Relaxed crystal structures

Ag2InAs (P63/mmc), relaxed in r2SCAN+rVV10:
{"group": "P6_3/mmc", "cell": {"a": 4.277, "c": 10.969}, "sites": [["Ag", "4f", "1/3", "2/3", 0.113], ["In", "2b", 0, 0, 0.25], ["As", "2a", 0, 0, 0]]}

Ag2InAs (F-43m), relaxed in r2SCAN+rVV10:
{"group": "F-43m", "cell": {"a": 6.784}, "sites": [["As", "4a", 0, 0, 0], ["In", "4c", 0.25, 0.25, 0.25], ["Ag", "4b", 0.5, 0.5, 0.5], ["Ag", "4d", 0.75, 0.75, 0.75]]}

Ag2InAs (P4/nmm), relaxed in r2SCAN+rVV10:
{"group": "P4/nmm", "origin": 2, "cell": {"a": 3.923, "c": 10.362}, "sites": [["Ag", "2a", 0.75, 0.25, 0], ["Ag", "2b", 0.75, 0.25, 0.5], ["In", "2c", 0.25, 0.25, 0.2195], ["As", "2c", 0.25, 0.25, 0.6984]]}

Ag2InAs (Pmm2), relaxed in r2SCAN+rVV10:
{"group": "Pmm2", "cell": {"a": 4.193, "b": 4.186, "c": 20.595}, "sites": [["In", "1a", 0, 0, 0], ["As", "1c", 0.5, 0, 0.0779], ["In", "1d", 0.5, 0.5, 0.1542], ["As", "1b", 0, 0.5, 0.2303], ["In", "1a", 0, 0, 0.3063], ["As", "1c", 0.5, 0, 0.3824], ["In", "1d", 0.5, 0.5, 0.4585], ["As", "1b", 0, 0.5, 0.5371], ["Ag", "1a", 0, 0, 0.6141], ["Ag", "1d", 0.5, 0.5, 0.623], ["Ag", "1b", 0, 0.5, 0.7145], ["Ag", "1c", 0.5, 0, 0.7155], ["Ag", "1a", 0, 0, 0.81], ["Ag", "1d", 0.5, 0.5, 0.8088], ["Ag", "1b", 0, 0.5, 0.9067], ["Ag", "1c", 0.5, 0, 0.9029]]}

Ag2InAs (Amm2), relaxed in r2SCAN+rVV10:
{"group": "Amm2", "cell": {"a": 4.173, "b": 4.22, "c": 39.596}, "sites": [["In", "2a", 0, 0, 0], ["As", "2b", 0.5, 0, 0.0449], ["In", "2b", 0.5, 0, 0.5862], ["As", "2a", 0, 0, 0.626], ["In", "2a", 0, 0, 0.1654], ["As", "2b", 0.5, 0, 0.2054], ["In", "2b", 0.5, 0, 0.7455], ["As", "2a", 0, 0, 0.7915], ["Ag", "2b", 0.5, 0, 0.2986], ["Ag", "2a", 0, 0, 0.3459], ["Ag", "2b", 0.5, 0, 0.847], ["Ag", "2b", 0.5, 0, 0.3954], ["Ag", "2a", 0, 0, 0.8956], ["Ag", "2a", 0, 0, 0.4461], ["Ag", "2b", 0.5, 0, 0.9443], ["Ag", "2b", 0.5, 0, 0.4933]]}

Ag2InAs (Pmm2), relaxed in r2SCAN+rVV10:
{"group": "Pmm2", "cell": {"a": 4.39, "b": 4.303, "c": 19.104}, "sites": [["Ag", "1a", 0, 0, 0], ["As", "1c", 0.5, 0, 0.0586], ["In", "1d", 0.5, 0.5, 0.1369], ["As", "1b", 0, 0.5, 0.2156], ["In", "1a", 0, 0, 0.2946], ["As", "1c", 0.5, 0, 0.3731], ["In", "1d", 0.5, 0.5, 0.4518], ["As", "1b", 0, 0.5, 0.5338], ["Ag", "1a", 0, 0, 0.6105], ["Ag", "1d", 0.5, 0.5, 0.6168], ["Ag", "1b", 0, 0.5, 0.71], ["Ag", "1c", 0.5, 0, 0.7126], ["Ag", "1a", 0, 0, 0.8106], ["In", "1d", 0.5, 0.5, 0.8109], ["Ag", "1b", 0, 0.5, 0.9066], ["Ag", "1c", 0.5, 0, 0.9112]]}

Ag2InAs (Pmm2), relaxed in r2SCAN+rVV10:
{"group": "Pmm2", "cell": {"a": 4.218, "b": 18.7, "c": 5.797}, "sites": [["In", "1a", 0, 0, 0], ["As", "1c", 0.5, 0, 0.2612], ["In", "2h", 0.5, 0.1152, 0.5111], ["As", "2g", 0, 0.1225, 0.7719], ["In", "2g", 0, 0.245, 0.0075], ["As", "2h", 0.5, 0.2371, 0.288], ["Ag", "2h", 0.5, 0.3532, 1.009], ["Ag", "2h", 0.5, 0.351, 0.5254], ["Ag", "2g", 0, 0.4235, 0.2711], ["Ag", "2g", 0, 0.4207, 0.7701], ["Ag", "1d", 0.5, 0.5, 1.0214], ["Ag", "1d", 0.5, 0.5, 0.5235]]}

Ag2InAs (Pmm2), relaxed in r2SCAN+rVV10:
{"group": "Pmm2", "cell": {"a": 4.228, "b": 4.222, "c": 100.787}, "sites": [["In", "1a", 0, 0, 0], ["As", "1c", 0.5, 0, 0.0158], ["In", "1d", 0.5, 0.5, 0.0313], ["As", "1b", 0, 0.5, 0.0467], ["In", "1a", 0, 0, 0.0621], ["As", "1c", 0.5, 0, 0.0775], ["In", "1d", 0.5, 0.5, 0.0929], ["As", "1b", 0, 0.5, 0.1083], ["In", "1a", 0, 0, 0.1237], ["As", "1c", 0.5, 0, 0.139], ["In", "1d", 0.5, 0.5, 0.1544], ["As", "1b", 0, 0.5, 0.1698], ["In", "1a", 0, 0, 0.1852], ["As", "1c", 0.5, 0, 0.2006], ["In", "1d", 0.5, 0.5, 0.216], ["As", "1b", 0, 0.5, 0.2314], ["In", "1a", 0, 0, 0.2468], ["As", "1c", 0.5, 0, 0.2621], ["In", "1d", 0.5, 0.5, 0.2775], ["As", "1b", 0, 0.5, 0.2929], ["In", "1a", 0, 0, 0.3083], ["As", "1c", 0.5, 0, 0.3237], ["In", "1d", 0.5, 0.5, 0.3391], ["As", "1b", 0, 0.5, 0.3545], ["In", "1a", 0, 0, 0.3698], ["As", "1c", 0.5, 0, 0.3852], ["In", "1d", 0.5, 0.5, 0.4006], ["As", "1b", 0, 0.5, 0.416], ["In", "1a", 0, 0, 0.4314], ["As", "1c", 0.5, 0, 0.4468], ["In", "1d", 0.5, 0.5, 0.4622], ["As", "1b", 0, 0.5, 0.4775], ["In", "1a", 0, 0, 0.4929], ["As", "1c", 0.5, 0, 0.5083], ["In", "1d", 0.5, 0.5, 0.5237], ["As", "1b", 0, 0.5, 0.5391], ["In", "1a", 0, 0, 0.5545], ["As", "1c", 0.5, 0, 0.5699], ["In", "1d", 0.5, 0.5, 0.5853], ["As", "1b", 0, 0.5, 0.6013], ["Ag", "1a", 0, 0, 0.6169], ["Ag", "1d", 0.5, 0.5, 0.6187], ["Ag", "1b", 0, 0.5, 0.6371], ["Ag", "1c", 0.5, 0, 0.6373], ["Ag", "1a", 0, 0, 0.6563], ["Ag", "1d", 0.5, 0.5, 0.6562], ["Ag", "1b", 0, 0.5, 0.6752], ["Ag", "1c", 0.5, 0, 0.6754], ["Ag", "1a", 0, 0, 0.6944], ["Ag", "1d", 0.5, 0.5, 0.6944], ["Ag", "1b", 0, 0.5, 0.7134], ["Ag", "1c", 0.5, 0, 0.7135], ["Ag", "1a", 0, 0, 0.7325], ["Ag", "1d", 0.5, 0.5, 0.7325], ["Ag", "1b", 0, 0.5, 0.7516], ["Ag", "1c", 0.5, 0, 0.7516], ["Ag", "1a", 0, 0, 0.7707], ["Ag", "1d", 0.5, 0.5, 0.7707], ["Ag", "1b", 0, 0.5, 0.7898], ["Ag", "1c", 0.5, 0, 0.7898], ["Ag", "1a", 0, 0, 0.8088], ["Ag", "1d", 0.5, 0.5, 0.8089], ["Ag", "1b", 0, 0.5, 0.8279], ["Ag", "1c", 0.5, 0, 0.8279], ["Ag", "1a", 0, 0, 0.847], ["Ag", "1d", 0.5, 0.5, 0.847], ["Ag", "1b", 0, 0.5, 0.8661], ["Ag", "1c", 0.5, 0, 0.8661], ["Ag", "1a", 0, 0, 0.8852], ["Ag", "1d", 0.5, 0.5, 0.8852], ["Ag", "1b", 0, 0.5, 0.9042], ["Ag", "1c", 0.5, 0, 0.9042], ["Ag", "1a", 0, 0, 0.9233], ["Ag", "1d", 0.5, 0.5, 0.9233], ["Ag", "1b", 0, 0.5, 0.9424], ["Ag", "1c", 0.5, 0, 0.9424], ["Ag", "1a", 0, 0, 0.9615], ["Ag", "1d", 0.5, 0.5, 0.9614], ["Ag", "1b", 0, 0.5, 0.9811], ["Ag", "1c", 0.5, 0, 0.9804]]}

Ag2InAs (Pmm2), no spin, relaxed in r2SCAN+rVV10:
{"group": "Pmm2", "cell": {"a": 4.251, "b": 32.983, "c": 5.808}, "sites": [["In", "1a", 0, 0, 0], ["As", "1c", 0.5, 0, 0.2576], ["In", "2h", 0.5, 0.0663, 0.5027], ["As", "2g", 0, 0.0676, 0.7606], ["In", "2g", 0, 0.1356, -0.0007], ["As", "2h", 0.5, 0.1328, 0.2568], ["In", "2h", 0.5, 0.1979, 0.5083], ["As", "2g", 0, 0.2039, 0.7649], ["In", "2g", 0, 0.2732, 0.0026], ["As", "2h", 0.5, 0.2668, 0.2807], ["Ag", "2h", 0.5, 0.3331, 0.0133], ["Ag", "2h", 0.5, 0.3298, 0.5317], ["Ag", "2g", 0, 0.3719, 0.2758], ["Ag", "2g", 0, 0.3699, 0.7747], ["Ag", "2h", 0.5, 0.4162, 0.0273], ["Ag", "2h", 0.5, 0.414, 0.5296], ["Ag", "2g", 0, 0.4573, 0.281], ["Ag", "2g", 0, 0.4571, 0.7777], ["Ag", "1d", 0.5, 0.5, 0.0298], ["Ag", "1d", 0.5, 0.5, 0.5289]]}

Ag2InAs (P21), relaxed in r2SCAN+rVV10:
{"group": "P2_1", "cell": {"a": 4.237, "b": 5.856, "c": 43.374, "beta": 90.44}, "sites": [["Ag", "2a", -0.0004, -0.0019, 0.0007], ["Ag", "2a", 0.0049, 0.4982, 0.0637], ["Ag", "2a", 0.0045, 1, 0.1315], ["Ag", "2a", 0.005, 0.9984, 0.0655], ["Ag", "2a", 0.0068, 0.5003, 0.1277], ["Ag", "2a", 0.0128, 0.5145, 0.1914], ["Ag", "2a", 0.4878, 0.7543, 0.838], ["Ag", "2a", 0.4893, 0.2503, 0.9031], ["Ag", "2a", 0.4974, 0.7462, 0.9022], ["Ag", "2a", 0.4977, 0.7529, 0.1615], ["Ag", "2a", 0.4982, 0.2483, 0.9678], ["Ag", "2a", 0.4973, 0.7477, 0.9672], ["In", "2a", 0.2237, 0.9145, 0.2174], ["In", "2a", 0.2373, 0.9256, 0.3221], ["In", "2a", 0.2439, 0.9255, 0.4238], ["In", "2a", 0.2521, 0.9255, 0.5253], ["In", "2a", 0.2609, 0.9258, 0.6268], ["In", "2a", 0.2757, 0.9278, 0.7282], ["As", "2a", 0.2274, 0.6879, 0.2708], ["As", "2a", 0.2392, 0.6833, 0.373], ["As", "2a", 0.2479, 0.6829, 0.4746], ["As", "2a", 0.2561, 0.6829, 0.5761], ["As", "2a", 0.263, 0.6833, 0.6776], ["As", "2a", 0.2712, 0.686, 0.7798]]}
